Relaxed surfaces of RhCu8 (I4/mmm)

Miller indices refer to the conventional cell with roughly a = 7.6 Å, c = 3.6 Å. A slab's termination, or an adsorbate's site, needn't be the most stable one. Unless it was free, the lattice is the bulk crystal's, which may come from another functional.

A (301) slab (40 Cu and 5 Rh atoms), relaxed in PBEsol:
45
Lattice="7.6414 0 0 3.87 6.589 0 0 0 22.673" pbc="T T F"
Cu 1.283 0.734 7.202
Cu 3.876 0.729 7.209
Cu 6.401 0.728 7.209
Cu 2.591 2.973 7.209
Rh 5.165 2.956 7.21
Cu 7.704 2.952 7.226
Cu 6.447 5.148 7.226
Cu 8.982 5.141 7.231
Cu 3.869 5.151 7.209
Rh 2.573 1.473 9.248
Cu 7.641 1.479 9.248
Cu 5.145 5.84 9.248
Cu 10.234 5.858 9.25
Cu 5.143 1.468 9.287
Cu 3.871 3.691 9.287
Cu 6.413 3.671 9.291
Cu 8.943 3.684 9.276
Cu 7.706 5.845 9.276
Rh 0 0 11.336
Cu 5.076 0.01 11.323
Cu 3.844 2.2 11.35
Cu 6.376 2.211 11.336
Cu 8.932 2.217 11.35
Cu 2.579 4.372 11.323
Cu 5.135 4.378 11.336
Cu 7.668 4.389 11.323
Cu 6.435 6.579 11.35
Cu 1.277 0.731 13.423
Cu 3.806 0.744 13.397
Cu 6.366 0.749 13.425
Cu 2.569 2.905 13.397
Cu 5.099 2.918 13.382
Cu 7.641 2.898 13.386
Cu 3.87 5.11 13.425
Cu 6.369 5.121 13.386
Rh 8.938 5.116 13.425
Cu 2.529 1.448 15.442
Cu 5.064 1.441 15.447
Cu 3.807 3.637 15.447
Cu 7.642 1.438 15.464
Rh 6.346 3.633 15.463
Cu 8.92 3.616 15.464
Cu 5.11 5.861 15.464
Cu 7.636 5.86 15.464
Cu 10.228 5.854 15.471

A (110) slab (24 Cu and 3 Rh atoms), relaxed in PBEsol:
27
Lattice="3.6253 0 0 1.8127 5.3683 0 0 0 28.7118" pbc="T T F"
Cu 0 0 7.206
Cu 1.813 1.817 7.232
Cu 3.625 3.552 7.232
Rh 1.813 0 8.955
Cu 3.625 1.813 8.99
Cu 1.813 3.556 8.99
Cu 0 0 10.798
Cu 1.813 1.795 10.786
Cu 3.625 3.573 10.786
Cu 1.813 0 12.539
Cu 3.625 1.805 12.549
Cu 1.813 3.563 12.549
Rh 0 0 14.356
Cu 1.813 1.818 14.356
Cu 3.625 3.551 14.356
Cu 1.813 0 16.173
Cu 3.625 1.805 16.163
Cu 1.813 3.563 16.163
Cu 0 0 17.913
Cu 1.813 1.795 17.925
Cu 3.625 3.573 17.925
Cu 3.625 1.813 19.722
Cu 1.813 3.556 19.722
Rh 1.813 0 19.757
Cu 0 0 21.506
Cu 1.813 1.817 21.479
Cu 3.625 3.552 21.479

A (100) slab (24 Cu and 3 Rh atoms), relaxed in PBEsol:
27
Lattice="3.6253 0 0 0 7.592 0 0 0 24.5024" pbc="T T F"
Cu 0 0 7.308
Cu 0 2.502 7.262
Cu 0 5.089 7.262
Cu 1.813 1.248 8.413
Rh 1.813 3.796 8.412
Cu 1.813 6.344 8.413
Cu 0 0 9.721
Cu 0 2.518 9.748
Cu 0 5.074 9.748
Cu 1.813 1.285 10.964
Cu 1.813 3.796 11
Cu 1.813 6.307 10.964
Rh 0 0 12.251
Cu 0 2.553 12.251
Cu 0 5.039 12.251
Cu 1.813 1.285 13.539
Cu 1.813 3.796 13.503
Cu 1.813 6.307 13.539
Cu 0 0 14.782
Cu 0 2.518 14.754
Cu 0 5.074 14.754
Cu 1.813 1.248 16.089
Rh 1.813 3.796 16.09
Cu 1.813 6.344 16.089
Cu 0 0 17.195
Cu 0 2.502 17.24
Cu 0 5.089 17.24

A (411) slab (56 Cu and 7 Rh atoms), relaxed in PBEsol:
63
Lattice="7.6414 0 0 1.1914 8.3284 0 0 0 25.3277" pbc="T T F"
Cu 5.063 4.508 7.291
Cu 2.563 4.563 7.313
Cu 7.658 4.567 7.289
Rh 1.3 2.449 7.777
Cu 3.833 2.438 7.798
Cu 6.369 2.439 7.801
Cu 2.573 0.347 8.32
Cu 5.113 0.364 8.328
Cu 7.643 0.355 8.303
Cu 2.475 6.583 8.774
Cu 5.049 6.587 8.763
Cu 7.594 6.602 8.774
Cu 3.778 4.436 9.394
Cu 1.276 4.46 9.416
Rh 6.349 4.468 9.39
Cu 2.546 2.314 9.967
Cu 5.081 2.302 9.96
Cu 7.644 2.305 9.975
Cu 1.274 0.197 10.446
Cu 3.84 0.199 10.469
Cu 6.372 0.182 10.452
Cu 1.195 6.373 10.993
Rh 3.769 6.387 10.997
Cu 6.333 6.409 11.029
Cu 2.505 4.243 11.583
Cu 5.061 4.243 11.595
Cu 7.611 4.259 11.595
Cu 1.268 2.139 12.123
Cu 3.794 2.127 12.113
Cu 6.35 2.144 12.115
Rh 0 0 12.664
Cu 2.566 0.01 12.674
Cu 6.267 8.319 12.653
Cu 2.483 6.184 13.213
Cu 5.038 6.201 13.214
Cu 7.565 6.189 13.204
Cu 1.221 4.069 13.732
Cu 3.772 4.086 13.733
Cu 6.328 4.086 13.745
Cu 2.5 1.919 14.299
Rh 5.064 1.941 14.331
Cu 7.638 1.956 14.335
Cu 2.461 8.147 14.875
Cu 4.993 8.129 14.859
Cu 7.559 8.132 14.881
Cu 1.189 6.024 15.353
Cu 3.752 6.026 15.368
Cu 6.287 6.015 15.36
Rh 2.484 3.86 15.938
Cu 5.054 3.893 15.934
Cu 7.557 3.869 15.911
Cu 1.239 1.726 16.553
Cu 3.784 1.741 16.564
Cu 6.358 1.745 16.554
Cu 1.189 7.974 17.025
Cu 3.72 7.964 17
Cu 6.26 7.981 17.007
Cu 2.463 5.889 17.527
Cu 5 5.89 17.53
Rh 7.533 5.879 17.551
Cu 1.175 3.761 18.039
Cu 3.77 3.82 18.037
Cu 6.27 3.765 18.014
